Relaxed point defects in La3NbO7 (Cmcm)

Each is one defect in a periodic cell, named by the atoms that it adds and removes. Nearby atoms may have rearranged, and its site needn't be the most stable one. Unless it was free, the lattice is the bulk crystal's, which may come from another functional.

One O vacancy (La18Nb6O41, charge +2), loosely relaxed in r2SCAN:
65
Lattice="5.5972 -3.7802 7.7845 -5.5972 -3.7802 7.7845 0 -7.5605 -7.7845" pbc="T T T"
La -0.138 -7.823 -3.946
O 1.403 -7.589 -2.124
La 2.453 -9.726 -1.974
O -0.015 -3.267 -1.981
La -2.596 -9.878 -1.947
O -1.517 -7.816 -1.888
O 3.863 -8.439 -0.422
O -1.321 -5.236 -0.27
O 1.505 -5.104 -0.31
La 0.062 -7.451 -0.062
Nb -0.032 -11.329 -0.01
Nb 0.021 -3.77 -0.006
La 0.053 -0.155 0.023
O 1.29 -9.83 0.209
O -1.582 -10.117 0.314
O 4.067 -11.209 1.834
La 3.004 -9.134 1.854
La -3.075 -8.992 1.865
O -1.345 -7.4 1.88
O 1.565 -7.312 1.93
La -2.457 -5.342 1.908
La 2.587 -5.221 1.923
O 0.016 -4.306 1.928
O 0.036 -11.823 1.956
O -4.194 -11.05 2.089
O 1.417 -9.845 3.621
O 4.347 -5.984 3.613
O -1.442 -2.407 3.615
O 1.344 -2.359 3.598
O -1.435 -9.887 3.657
O -3.845 -7.331 3.704
Nb 0.015 -11.231 3.879
La 0.035 -7.57 3.876
Nb 5.436 -7.505 3.862
Nb -0.007 -3.829 3.895
O -1.415 -5.244 4.126
O -1.417 -12.653 4.187
O 1.372 -12.72 4.178
O 4.395 -9.072 4.186
O 1.423 -5.176 4.161
O -4.15 -4.08 5.712
O 0.116 -10.758 5.849
O -1.404 -7.782 5.834
O -0.06 -3.269 5.828
La 2.569 -9.803 5.861
O 1.533 -7.721 5.884
La -3.03 -6.129 5.851
La 3.022 -5.933 5.894
O 4.104 -3.838 5.937
La -2.363 -9.922 5.992
O 1.146 -12.959 7.515
O -1.363 -5.272 7.508
O 1.405 -5.159 7.539
Nb 0.018 -11.349 7.803
La -0.026 -7.454 7.816
O 1.636 -10.254 8.146
O -1.16 -9.67 8.091
O 4.173 -6.208 8.052
O -4.229 -6.071 8.051
O -0.197 -11.898 9.711
La 2.49 -5.372 9.737
La -2.538 -5.154 9.731
O 1.446 -7.497 9.823
O -1.502 -7.225 9.783
La -0.096 -7.219 11.746

One La vacancy (La17Nb6O42, charge -3), loosely relaxed in r2SCAN:
65
Lattice="5.5972 -3.7802 7.7845 -5.5972 -3.7802 7.7845 0 -7.5605 -7.7845" pbc="T T T"
La 0 -7.597 -3.954
O -1.436 -7.783 -2.009
O 1.433 -7.778 -2.006
La -2.563 -9.83 -1.926
La 2.56 -9.818 -1.925
O 0.002 -3.245 -1.911
O -4.005 -8.507 -0.379
O 4.011 -8.517 -0.371
O -1.334 -5.441 -0.284
O 1.336 -5.44 -0.283
La -0.003 -7.541 -0.024
Nb -0.001 -3.899 -0.012
O -1.414 -9.945 0.282
O 1.418 -9.949 0.285
O -0.001 -11.851 1.946
La -3.092 -9.065 1.93
La 3.095 -9.07 1.934
O 1.482 -7.362 1.948
La -2.526 -5.237 1.924
La 2.526 -5.24 1.927
O -1.48 -7.359 1.951
O 0.003 -4.426 1.964
O -3.963 -11.12 2.193
O 3.963 -11.127 2.193
O -1.384 -9.842 3.607
O 1.384 -9.843 3.611
O -4.188 -6.19 3.584
O 4.189 -6.19 3.583
O -1.424 -2.479 3.593
O 1.429 -2.48 3.592
Nb -0.001 -11.267 3.881
Nb -5.597 -7.56 3.89
La 0 -7.559 3.893
Nb 0.001 -3.853 3.902
O -1.424 -12.646 4.187
O 1.426 -12.64 4.189
O -4.189 -8.937 4.197
O 4.193 -8.94 4.196
O -1.381 -5.279 4.17
O 1.383 -5.281 4.173
O -3.967 -3.995 5.59
O 3.96 -3.997 5.586
O -0.003 -10.696 5.817
O -1.487 -7.757 5.835
O 1.483 -7.76 5.832
La 3.095 -6.054 5.849
La -3.095 -6.038 5.845
O 0.005 -3.27 5.836
La -2.524 -9.884 5.856
La 2.524 -9.881 5.861
O -1.417 -5.173 7.498
O 1.416 -5.176 7.499
Nb -0.001 -11.222 7.795
La 0.004 -7.584 7.808
Nb 0 -3.782 7.783
O -1.336 -9.684 8.066
O 1.335 -9.681 8.067
O -4.007 -6.61 8.153
O 4.007 -6.612 8.158
O 0.002 -11.88 9.691
La -2.561 -5.298 9.705
La 2.56 -5.306 9.708
O -1.433 -7.344 9.789
O 1.432 -7.343 9.79
La 0.006 -7.512 11.74

One Nb vacancy (La18Nb5O42, charge -5), loosely relaxed in r2SCAN:
65
Lattice="5.5972 -3.7802 7.7845 -5.5972 -3.7802 7.7845 0 -7.5605 -7.7845" pbc="T T T"
La 0.004 -7.534 -3.905
O -1.456 -7.795 -2.017
O 1.461 -7.795 -2.014
La -2.489 -9.931 -1.896
La 2.491 -9.931 -1.9
O 0.004 -3.207 -1.886
O -3.961 -9.257 -0.304
O 3.967 -9.262 -0.304
O -1.302 -5.392 -0.307
O 1.305 -5.393 -0.305
Nb 0.002 -3.883 -0.067
La 0.003 -7.561 -0.004
Nb 0.002 -11.237 0.061
O -1.301 -9.727 0.3
O 1.308 -9.729 0.301
O 0 -11.91 1.881
La -3.123 -8.976 1.855
La 3.127 -8.977 1.858
La -2.489 -5.189 1.891
La 2.493 -5.189 1.891
O -4.122 -11.13 1.984
O 4.129 -11.131 1.983
O -1.454 -7.324 2.008
O 1.46 -7.324 2.01
O 0.003 -4.392 1.973
O -1.445 -9.994 3.515
O 1.451 -9.999 3.514
O -1.413 -2.396 3.541
O 1.411 -2.388 3.543
O -4.201 -6.121 3.619
O 4.211 -6.117 3.618
La 0.001 -7.598 3.898
Nb 0.002 -3.78 3.89
Nb 0.001 -11.305 4.005
O -1.392 -12.776 4.162
O 1.393 -12.778 4.162
O -1.41 -5.164 4.235
O 1.419 -5.158 4.238
O -4.147 -8.902 4.264
O 4.148 -8.896 4.266
O 0.002 -10.616 5.743
O -1.469 -7.768 5.796
O 1.472 -7.768 5.796
La -3.088 -6.078 5.831
La 3.095 -6.082 5.828
O -4.161 -4.023 5.801
O 4.164 -4.024 5.803
O 0.001 -3.166 5.806
La -2.471 -9.921 5.923
La 2.474 -9.92 5.924
O -1.583 -4.817 7.415
O 1.586 -4.82 7.415
La 0.004 -14.596 7.719
La 0.004 -8.083 7.847
O -1.631 -9.639 8.082
O 1.634 -9.639 8.083
O -4.008 -6.524 8.15
O 4.014 -6.523 8.15
La -2.503 -5.26 9.733
La 2.506 -5.258 9.735
O 0.001 -12.063 9.821
O -1.433 -7.315 9.764
O 1.438 -7.314 9.763
Nb 0.003 -11.375 11.559
La 0.002 -7.564 11.673

One Nb vacancy (La18Nb5O42, charge -4, atomic moments summing to 0.9 μB), loosely relaxed in r2SCAN:
65
Lattice="5.5972 -3.7802 7.7845 -5.5972 -3.7802 7.7845 0 -7.5605 -7.7845" pbc="T T T"
La 0.004 -7.554 -3.918
O -1.455 -7.801 -2.019
O 1.459 -7.801 -2.017
La -2.48 -9.932 -1.918
La 2.484 -9.933 -1.919
O 0.004 -3.199 -1.885
O -3.957 -9.24 -0.296
O 3.962 -9.241 -0.297
O -1.3 -5.386 -0.307
O 1.305 -5.387 -0.306
Nb 0.002 -3.856 -0.06
La 0.002 -7.561 -0.003
Nb 0.002 -11.263 0.055
O -1.3 -9.733 0.301
O 1.305 -9.734 0.301
O 0.001 -11.918 1.881
La -3.116 -8.974 1.883
La 3.12 -8.975 1.884
La -2.48 -5.186 1.915
La 2.484 -5.186 1.915
O -4.122 -11.129 1.971
O 4.128 -11.13 1.972
O -1.455 -7.318 2.011
O 1.46 -7.318 2.013
O 0.004 -4.392 1.975
O -1.446 -9.998 3.514
O 1.453 -10.003 3.513
O -1.412 -2.395 3.54
O 1.411 -2.388 3.542
O -4.2 -6.119 3.611
O 4.21 -6.115 3.61
La 0.001 -7.585 3.908
Nb 0.002 -3.78 3.89
Nb 0.002 -11.305 4.006
O -1.394 -12.777 4.169
O 1.394 -12.779 4.17
O -1.409 -5.165 4.238
O 1.419 -5.158 4.241
O -4.145 -8.897 4.265
O 4.145 -8.889 4.266
O 0.003 -10.609 5.743
O -1.47 -7.771 5.807
O 1.472 -7.77 5.806
La -3.094 -6.082 5.823
La 3.1 -6.084 5.82
O -4.159 -4.015 5.809
O 4.162 -4.016 5.809
O 0.001 -3.166 5.805
La -2.479 -9.925 5.894
La 2.483 -9.925 5.894
O -1.582 -4.822 7.413
O 1.586 -4.823 7.414
La 0.002 -14.614 7.723
La 0.002 -8.059 7.84
O -1.635 -9.657 8.074
O 1.639 -9.656 8.075
O -4.009 -6.519 8.151
O 4.014 -6.52 8.151
La -2.498 -5.257 9.741
La 2.501 -5.255 9.743
O 0.001 -12.067 9.821
O -1.435 -7.324 9.755
O 1.44 -7.323 9.756
Nb 0.003 -11.375 11.558
La 0.002 -7.564 11.673

One interstitial La atom (La19Nb6O42, charge +3), loosely relaxed in r2SCAN:
67
Lattice="5.5972 -3.7802 7.7845 -5.5972 -3.7802 7.7845 0 -7.5605 -7.7845" pbc="T T T"
La 0.003 -7.648 -3.886
Nb 0.001 -4.129 -3.745
O 0.001 -3.275 -1.985
La -2.478 -9.843 -1.942
La 2.477 -9.842 -1.936
O -1.496 -7.754 -1.908
O 1.496 -7.753 -1.905
O -4.223 -9.229 -0.297
O 4.222 -9.225 -0.297
O -1.398 -5.159 -0.27
O 1.4 -5.156 -0.271
La -0.001 -7.509 -0.024
Nb 0 -3.743 -0.001
La 0 -0.1 0.042
Nb -0.002 -11.129 0.064
O -1.393 -9.795 0.317
O 1.391 -9.797 0.319
O 0 -4.258 1.949
O -0.002 -11.861 1.952
O -4.113 -11.137 1.952
O 4.112 -11.142 1.951
La -3.097 -8.966 1.955
La 3.098 -8.969 1.955
O -1.425 -7.319 1.966
O 1.427 -7.318 1.964
La -2.335 -5.242 1.959
La 2.335 -5.239 1.96
O -4.117 -6.485 3.522
O 4.117 -6.482 3.523
O -1.41 -2.365 3.596
O 1.413 -2.366 3.599
O -1.376 -9.782 3.651
O 1.377 -9.783 3.651
Nb 0 -11.148 3.818
La 0.001 -7.57 3.889
Nb 0 -3.737 3.957
O -1.426 -12.598 4.198
O 1.424 -12.6 4.196
O -4.21 -9.208 4.207
O 4.209 -9.208 4.204
O -1.397 -5.144 4.188
O 1.394 -5.147 4.188
O -4.156 -3.934 5.745
O 4.154 -3.935 5.748
La -3.128 -6.007 5.753
La 3.126 -6.009 5.753
O 0.002 -10.834 5.853
La -2.504 -9.825 5.92
La 2.505 -9.824 5.92
O -1.483 -7.682 5.887
O 1.482 -7.683 5.89
O 0 -3.142 5.86
La -0.001 -6.909 7.545
O -1.426 -5.01 7.458
O 1.423 -5.011 7.458
Nb 0.001 -11.681 7.609
O -4.204 -6.116 8.021
O 4.201 -6.118 8.02
O -1.482 -10.29 8.144
O 1.485 -10.295 8.146
O -0.002 -11.985 9.735
La -0.001 -9.363 9.714
O -1.445 -7.408 9.706
O 1.444 -7.412 9.704
La -2.574 -5.261 9.716
La 2.57 -5.267 9.716
La -0.002 -6.937 11.871

One interstitial Nb atom (La18Nb7O42, charge +5), loosely relaxed in r2SCAN:
67
Lattice="5.5972 -3.7802 7.7845 -5.5972 -3.7802 7.7845 0 -7.5605 -7.7845" pbc="T T T"
La -0.001 -7.721 -3.894
Nb 0.002 -4.054 -3.769
O -1.482 -7.735 -1.962
O 1.475 -7.734 -1.962
O -0.001 -3.192 -2.014
La -2.465 -9.833 -1.938
La 2.462 -9.829 -1.936
O -4.157 -9.015 -0.279
O 4.136 -8.983 -0.283
O -1.397 -5.178 -0.305
O 1.402 -5.174 -0.306
La -0.002 -7.53 -0.053
Nb -0.001 -3.79 -0.024
Nb -0.003 -11.214 0.052
La 0.003 -0.205 0.083
O -1.387 -9.857 0.297
O 1.383 -9.859 0.298
O -1.462 -7.345 1.93
O 1.467 -7.34 1.926
La -2.348 -5.251 1.939
La 2.35 -5.247 1.94
O 0.001 -4.267 1.923
O -0.002 -11.892 1.961
O -4.072 -11.202 1.966
O 4.072 -11.202 1.961
La -3.033 -9.065 1.958
La 3.032 -9.066 1.957
O -4.29 -6.192 3.386
O 4.297 -6.178 3.391
O -1.412 -2.392 3.591
O 1.412 -2.392 3.593
O -1.379 -9.838 3.656
O 1.381 -9.839 3.656
Nb 0.001 -11.218 3.835
La 0.004 -7.604 3.846
Nb 0 -3.794 3.947
O -1.415 -12.656 4.203
O 1.414 -12.66 4.201
O -4.146 -9.014 4.209
O 4.146 -9.012 4.206
O -1.402 -5.182 4.167
O 1.401 -5.182 4.168
O -1.499 -7.701 5.823
O 1.499 -7.697 5.829
La -3.115 -6.003 5.756
La 3.115 -6 5.759
O 0.006 -10.781 5.892
La -2.492 -9.835 5.911
La 2.498 -9.823 5.91
O -4.148 -3.924 5.87
O 4.147 -3.919 5.878
O -0.001 -3.203 5.85
La -0.004 -7.04 7.489
O -1.426 -5.105 7.482
O 1.422 -5.105 7.483
Nb 0.003 -11.598 7.659
O -4.193 -6.147 8.029
O 4.191 -6.149 8.029
O -1.293 -9.953 8.289
O 1.307 -9.978 8.296
O -0.009 -11.824 9.744
Nb -0.001 -9.34 9.736
O -1.246 -7.686 9.734
O 1.243 -7.695 9.728
La -2.567 -5.34 9.726
La 2.567 -5.34 9.724
La -0.004 -7.046 11.971

One interstitial Nb atom (La18Nb7O42, charge +4, atomic moments summing to 0.9 μB), loosely relaxed in r2SCAN:
67
Lattice="5.5972 -3.7802 7.7845 -5.5972 -3.7802 7.7845 0 -7.5605 -7.7845" pbc="T T T"
La -0.001 -7.709 -3.887
Nb 0.001 -4.011 -3.794
O -1.479 -7.737 -1.956
O 1.472 -7.735 -1.957
O 0.001 -3.213 -1.995
La -2.461 -9.835 -1.941
La 2.455 -9.832 -1.938
O -4.163 -9.023 -0.291
O 4.132 -8.979 -0.3
O -1.398 -5.188 -0.3
O 1.403 -5.184 -0.301
Nb -0.003 -11.228 0.042
La 0 -7.535 -0.036
Nb 0.001 -3.8 -0.017
La 0.005 -0.209 0.08
O -1.39 -9.865 0.292
O 1.382 -9.865 0.294
La 3.045 -9.06 1.949
O -1.456 -7.352 1.936
O 1.46 -7.348 1.935
La -2.383 -5.268 1.946
La 2.388 -5.264 1.945
O 0.002 -4.279 1.929
O -0.004 -11.882 1.957
O -4.083 -11.192 1.964
O 4.084 -11.193 1.958
La -3.046 -9.059 1.951
O -4.255 -6.195 3.421
O 4.264 -6.177 3.428
O -1.381 -9.833 3.647
O 1.383 -9.834 3.645
O -1.409 -2.384 3.594
O 1.408 -2.382 3.597
Nb 0 -11.207 3.83
La 0.002 -7.593 3.855
Nb 0 -3.795 3.928
O -1.419 -12.651 4.199
O 1.417 -12.655 4.194
O -4.155 -9.002 4.203
O 4.15 -8.997 4.201
O -1.402 -5.179 4.172
O 1.406 -5.174 4.174
O -1.503 -7.708 5.821
O 1.505 -7.704 5.823
La -3.114 -6.011 5.754
La 3.117 -6.007 5.757
O -0.003 -3.212 5.846
O 0.007 -10.795 5.864
La -2.493 -9.834 5.907
La 2.497 -9.827 5.904
O -4.14 -3.929 5.873
O 4.141 -3.921 5.885
La 0 -7.099 7.521
O -1.421 -5.12 7.49
O 1.417 -5.117 7.491
Nb 0.002 -11.579 7.654
O -4.191 -6.154 8.034
O 4.19 -6.157 8.034
O -1.312 -9.978 8.238
O 1.324 -10.001 8.243
O -0.009 -11.858 9.732
Nb 0.002 -9.307 9.725
La -2.562 -5.345 9.728
La 2.561 -5.346 9.725
O -1.268 -7.604 9.768
O 1.271 -7.612 9.767
La -0.004 -7.035 11.98

O in place of one La atom (La17Nb6O43, charge +1), loosely relaxed in r2SCAN:
66
Lattice="5.5972 -3.7802 7.7845 -5.5972 -3.7802 7.7845 0 -7.5605 -7.7845" pbc="T T T"
La 0.059 -7.838 -3.939
O 1.513 -7.958 -1.997
La 2.583 -9.902 -1.924
La -2.58 -9.737 -1.913
O -1.397 -7.657 -1.902
O 0.172 -3.209 -1.919
O 3.986 -8.577 -0.378
O 1.093 -5.581 -0.356
O -1.766 -4.466 -0.353
Nb 0.149 -3.987 -0.076
La 0.056 -7.891 0.031
O -1.403 -10.014 0.269
O 1.436 -9.967 0.26
O -1.532 -7.413 1.801
O 0.03 -11.896 1.925
La -3.173 -9.146 1.894
La 3.08 -9.052 1.948
La -2.562 -5.309 1.886
O -0.104 -4.315 1.888
O 1.48 -7.348 1.966
La 2.569 -5.239 1.963
O -4.03 -11.209 2.091
O 3.877 -11.077 2.47
O -1.494 -9.974 3.577
O 1.295 -9.844 3.597
O -4.155 -6.185 3.553
O 1.435 -2.473 3.59
O -1.395 -2.429 3.606
O 4.31 -5.844 3.721
La -0.08 -7.624 3.837
Nb -0.025 -11.309 3.879
Nb -5.571 -7.515 3.888
Nb -0.027 -3.867 3.897
O -1.326 -5.337 4.097
O -1.342 -12.844 4.207
O 1.45 -12.622 4.185
O -4.38 -9.032 4.154
O 1.455 -5.196 4.172
O 3.899 -8.426 4.286
O -3.879 -3.959 5.492
La 3.06 -6.32 5.741
O -0.059 -10.723 5.795
La -2.56 -9.926 5.83
La 2.462 -9.847 5.812
O -1.585 -7.813 5.751
O 1.313 -7.768 5.766
La -3.045 -6.014 5.841
O -0.015 -3.272 5.819
O 4.416 -4.121 6.277
O 1.516 -12.349 7.434
O 1.503 -5.173 7.448
O -1.341 -5.279 7.493
O 4.987 -4.444 7.507
Nb -0.047 -11.249 7.771
La -0.053 -7.628 7.757
Nb 0.02 -3.888 7.752
O 4.446 -5.664 7.945
O -1.428 -9.696 8.023
O 1.293 -9.705 8.018
O -3.868 -6.715 8.143
O -0.098 -11.802 9.71
La -2.526 -5.326 9.712
O -1.409 -7.353 9.778
O 1.488 -7.308 9.763
La 2.54 -5.241 9.757
La 0.09 -7.495 11.651

O in place of one La atom (La17Nb6O43, charge -1), loosely relaxed in r2SCAN:
66
Lattice="5.5972 -3.7802 7.7845 -5.5972 -3.7802 7.7845 0 -7.5605 -7.7845" pbc="T T T"
Nb 0.013 -3.812 -3.893
La -0.05 -7.569 -3.834
La -2.527 -9.94 -2.022
La 2.538 -9.783 -1.986
O -1.521 -7.805 -1.951
O 1.393 -7.73 -1.864
O -0.088 -3.181 -1.938
O 4.175 -8.877 -0.332
O 1.604 -4.77 -0.324
O -1.325 -5.217 -0.241
Nb -0.055 -3.74 0
O -1.293 -9.976 0.092
O -4.2 -9.281 0.121
La -0.15 -7.844 0.086
O 1.467 -10.022 0.302
O -3.663 -9.531 1.463
O 0.002 -11.873 1.949
O 4.163 -11.175 1.948
O -4.114 -10.871 1.881
La 3.074 -9.126 1.947
O 1.504 -7.4 1.868
O -0.009 -4.258 1.944
O -1.335 -7.375 2.026
La -2.58 -5.501 2.009
La 2.52 -5.299 1.95
O 1.463 -10.065 3.614
O 4.183 -6.017 3.608
O -1.32 -2.154 3.647
O 1.366 -2.156 3.578
O -4.233 -6.132 3.69
La -0.048 -7.92 3.834
Nb -0.01 -3.706 3.865
Nb 0.087 -11.508 3.956
O -1.224 -10.054 3.973
O 1.426 -13.012 4.055
O -1.378 -12.843 4.135
O 1.415 -5.067 4.108
O 4.068 -8.843 4.207
O -4.371 -8.99 4.317
O -1.591 -4.795 4.261
O -1.478 -7.701 5.734
La 3.022 -6.051 5.741
La -2.67 -9.762 5.827
O 1.417 -7.791 5.814
O -4.209 -3.975 5.845
O 4.072 -3.97 5.829
O 0.157 -3.268 5.814
O 0.483 -11.28 5.932
La 2.573 -9.817 5.879
La -3.134 -6.063 5.922
O 1.381 -5.307 7.488
O -1.409 -5.217 7.5
La -0.019 -7.46 7.72
La 5.507 -3.893 7.724
Nb 0.043 -3.813 7.769
Nb -0.031 -11.276 7.869
O -1.308 -9.823 7.904
O 4.152 -6.106 8.013
O 1.461 -10.009 8.076
O -4.312 -5.909 8.116
O 1.459 -7.457 9.657
O -1.528 -7.305 9.671
La 2.556 -5.384 9.709
La -2.512 -5.198 9.713
O -0.262 -11.75 9.753
La -0.016 -7.655 11.625

O in place of one La atom (La17Nb6O43, charge -3), loosely relaxed in r2SCAN:
66
Lattice="5.5972 -3.7802 7.7845 -5.5972 -3.7802 7.7845 0 -7.5605 -7.7845" pbc="T T T"
La -0.013 -7.607 -3.934
Nb 0.014 -3.806 -3.847
O -1.395 -7.812 -1.956
O 1.468 -7.762 -1.965
La -2.498 -9.836 -1.888
La 2.575 -9.762 -1.856
O -0.088 -3.257 -1.896
O -3.951 -8.474 -0.38
O 4.05 -8.516 -0.313
O -1.327 -5.455 -0.248
O 1.362 -5.389 -0.25
Nb 0.017 -11.341 0.039
La 0.011 -7.516 0.022
Nb 0.005 -3.887 0.028
O 1.482 -10.017 0.335
O -1.349 -9.903 0.314
La -3.062 -9.081 1.941
O 1.442 -7.374 1.935
La -2.529 -5.203 1.938
O 0.003 -11.868 1.977
La 3.157 -9.011 2.034
O -1.51 -7.337 2.006
La 2.548 -5.268 2.004
O 0.005 -4.415 1.986
O 4.034 -11.096 2.144
O -3.898 -11.129 2.286
O 3.921 -6.651 3.507
O 1.444 -9.851 3.643
O -1.339 -9.828 3.632
O -4.381 -6.054 3.63
O 1.435 -2.52 3.608
O -1.4 -2.447 3.616
Nb 0.028 -11.226 3.912
La -0.006 -7.53 3.914
Nb 0.003 -3.844 3.929
O -1.375 -12.635 4.24
O 1.455 -12.647 4.201
O 4.386 -9.184 4.23
O -4.056 -8.805 4.242
O 1.273 -5.379 4.182
O -1.453 -5.234 4.183
O 3.511 -4.07 4.799
O -3.931 -3.966 5.628
O 0.023 -10.69 5.843
La -3.121 -6.037 5.846
La -2.497 -9.851 5.901
La 2.566 -9.927 5.908
O 1.527 -7.798 5.852
O -1.463 -7.728 5.876
La 3.04 -6.094 5.875
O 0.037 -3.27 5.866
O 4.333 -3.947 6.056
O 1.399 -5.22 7.501
O -1.443 -5.126 7.523
Nb 0.034 -11.223 7.838
La 0.006 -7.582 7.84
O -1.317 -9.699 8.103
O 1.349 -9.662 8.107
O -4.057 -6.528 8.143
O 3.977 -6.637 8.19
O 0.111 -11.903 9.711
La -2.557 -5.333 9.738
La 2.608 -5.227 9.689
O -1.401 -7.364 9.786
O 1.462 -7.276 9.816
La 0.119 -7.275 11.759

O in place of one La atom (La17Nb6O43, charge -5), loosely relaxed in r2SCAN:
66
Lattice="5.5972 -3.7802 7.7845 -5.5972 -3.7802 7.7845 0 -7.5605 -7.7845" pbc="T T T"
La 0.115 -7.257 -3.878
La 2.552 -9.827 -1.962
O -1.435 -7.764 -2.019
O 1.524 -7.743 -1.964
La -2.524 -9.832 -1.946
O -0.08 -3.324 -1.929
O 1.575 -5.063 -0.317
O 4.247 -8.969 -0.196
O -1.318 -5.344 -0.224
La -0.06 -7.713 0.047
Nb 0.008 -3.862 -0.038
La -5.471 -11.228 0.08
O -1.231 -9.918 0.069
O 1.443 -9.964 0.198
O 0.034 -11.875 1.933
La 2.944 -9.256 1.926
O -1.264 -7.414 1.939
O 1.483 -7.434 1.867
La 2.774 -5.485 1.918
O 0.19 -4.352 1.92
O -4.187 -11.222 2.017
O 4.181 -11.242 1.982
O -4.386 -7.674 1.971
O 4.467 -7.523 1.952
La -2.79 -5.773 1.964
O -1.385 -2.539 3.641
O 1.508 -2.497 3.621
O 1.495 -10.077 3.663
O -1.302 -10.022 3.702
La 0.011 -7.454 3.846
O 4.319 -5.872 3.815
Nb 0.055 -3.881 3.828
O -4.254 -5.929 3.874
Nb 0.002 -11.368 4.001
O -1.365 -12.856 4.148
O 1.442 -12.911 4.131
O 4.24 -8.958 4.102
O 1.453 -5.371 4.093
O -1.347 -5.328 4.099
O -4.301 -8.862 4.352
La -2.468 -9.787 5.8
La 2.577 -9.817 5.809
O 1.541 -7.75 5.785
O -1.407 -7.7 5.779
O 0.187 -3.454 5.789
O 0.05 -10.96 5.874
La -3.127 -6.115 5.92
La 3.149 -6.042 5.858
O -4.076 -3.971 5.918
O 4.167 -3.929 5.959
O 1.32 -12.737 7.405
O -1.424 -5.178 7.495
O 1.457 -5.277 7.556
La 0.053 -7.613 7.746
O -1.262 -9.705 7.822
O 1.373 -9.74 7.828
Nb 0.019 -3.848 7.799
Nb 0.089 -11.362 8.044
O -4.23 -6.082 8.049
O 4.176 -6.273 8.102
O 1.493 -7.498 9.735
O -1.438 -7.356 9.69
La -2.567 -5.254 9.748
La 2.605 -5.473 9.764
Nb 0.059 -11.287 11.429
La 0.03 -7.542 11.727

O in place of one Nb atom (La18Nb5O43, charge +1), loosely relaxed in r2SCAN:
66
Lattice="5.5972 -3.7802 7.7845 -5.5972 -3.7802 7.7845 0 -7.5605 -7.7845" pbc="T T T"
La -0.013 -7.589 -3.899
La -2.44 -9.985 -2.054
La 2.422 -9.98 -2.06
O -1.483 -7.807 -1.951
O 1.477 -7.808 -1.94
O -0.014 -3.22 -1.887
O -1.356 -5.337 -0.254
O 1.33 -5.334 -0.251
Nb -0.013 -3.865 -0.079
Nb -0.011 -11.305 -0.026
La -0.011 -7.633 0.02
La -0.007 -0.358 0.032
O 1.45 -9.868 0.261
O -1.447 -9.83 0.259
O -0.019 -11.851 1.933
O -4.137 -11.118 1.854
O 4.115 -11.123 1.856
La -3.147 -9.031 1.968
La 3.142 -9.032 1.962
O -1.501 -7.377 2.015
O 1.483 -7.388 2.014
La -2.54 -5.255 1.969
La 2.517 -5.263 1.968
O -0.012 -4.352 1.993
O -1.451 -9.995 3.553
O 1.423 -9.998 3.556
O -4.22 -6.093 3.64
O 4.196 -6.097 3.64
O -1.35 -2.157 3.586
O 1.328 -2.151 3.585
La -0.011 -7.948 3.844
Nb -0.011 -3.702 3.816
Nb -0.014 -11.455 3.912
O -1.417 -12.79 4.227
O 1.396 -12.776 4.236
O 4.124 -8.901 4.248
O -4.143 -8.894 4.258
O -1.566 -4.797 4.295
O 1.545 -4.8 4.291
O -0.022 -10.599 5.694
O 1.441 -7.786 5.746
O -1.46 -7.773 5.759
La -3.052 -6.093 5.809
La 3.024 -6.105 5.811
La -2.506 -9.897 5.902
La 2.476 -9.916 5.911
O -4.164 -4.006 5.917
O 4.12 -4.019 5.931
O -0.005 -3.125 5.851
O -1.017 -12.834 7.307
O 1.191 -12.645 7.298
O 0.022 -11.982 7.351
O 1.405 -5.09 7.47
O -1.476 -5.032 7.458
La -0.009 -7.791 7.801
O -1.566 -9.629 8.032
O 1.539 -9.589 8.035
O -4.165 -6.291 8.112
O 4.134 -6.297 8.118
La -2.509 -5.256 9.714
La 2.475 -5.25 9.715
O -0.007 -12.014 9.841
O -1.474 -7.329 9.791
O 1.448 -7.321 9.813
Nb -0.012 -11.374 11.591
La -0.018 -7.674 11.714

O in place of one Nb atom (La18Nb5O43, charge -1), loosely relaxed in r2SCAN:
66
Lattice="5.5972 -3.7802 7.7845 -5.5972 -3.7802 7.7845 0 -7.5605 -7.7845" pbc="T T T"
La 0.07 -7.259 -3.832
La -2.49 -9.825 -2.031
O 1.514 -7.808 -1.957
O -1.46 -7.724 -1.971
La 2.501 -9.942 -1.893
O 0.051 -3.23 -1.946
O 1.193 -5.363 -0.308
O -1.625 -4.977 -0.293
O 4.037 -9.516 -0.213
Nb -0.029 -11.322 0.049
La 5.46 -11.348 0.04
La 0.016 -7.623 0.016
Nb 0.008 -3.813 -0.015
O -1.545 -9.991 0.249
O 1.198 -9.735 0.273
La 3.135 -9.041 1.846
O 0.03 -11.926 1.883
O -4.152 -11.088 1.893
O -1.444 -7.338 1.933
La 2.505 -5.209 1.911
O -0.024 -4.36 1.932
O 1.498 -7.341 1.968
La -2.447 -5.177 2.033
O 4.14 -11.2 2.128
La -3.069 -9.014 2.058
O -1.513 -10.134 3.478
O 1.508 -10.094 3.478
O -4.146 -6.19 3.535
O -1.642 -2.722 3.521
O 1.342 -2.396 3.546
O 4.176 -6.191 3.582
La 0.02 -7.381 3.918
Nb 0.015 -3.763 3.905
Nb 0.001 -11.304 3.97
O -1.366 -12.827 4.188
O 1.38 -12.832 4.174
O 4.183 -8.948 4.244
O -1.36 -5.345 4.17
O 1.371 -5.21 4.21
O -4.166 -8.982 4.258
O 0.03 -10.582 5.688
La 2.496 -9.816 5.744
O -1.519 -7.756 5.718
O 4.158 -4.066 5.711
La -3.057 -6.036 5.848
O -0.108 -3.215 5.79
La -2.448 -9.891 5.939
O 1.414 -7.752 5.882
La 3.094 -6.104 5.888
O -4.105 -3.923 5.949
O 1.609 -4.808 7.397
O 1.483 -12.385 7.487
O -1.327 -5.265 7.487
La -0.184 -7.647 7.801
O 0.714 -11.334 7.927
O -1.567 -9.474 8.036
O 1.502 -10.23 8.14
O -4.048 -6.385 8.114
O 4.285 -6.03 8.063
O 1.436 -7.389 9.589
La 2.509 -5.263 9.733
O -1.476 -7.279 9.844
La -2.517 -5.203 9.764
O -0.008 -12.159 9.898
Nb 0 -11.257 11.635
La -0.008 -7.385 11.703
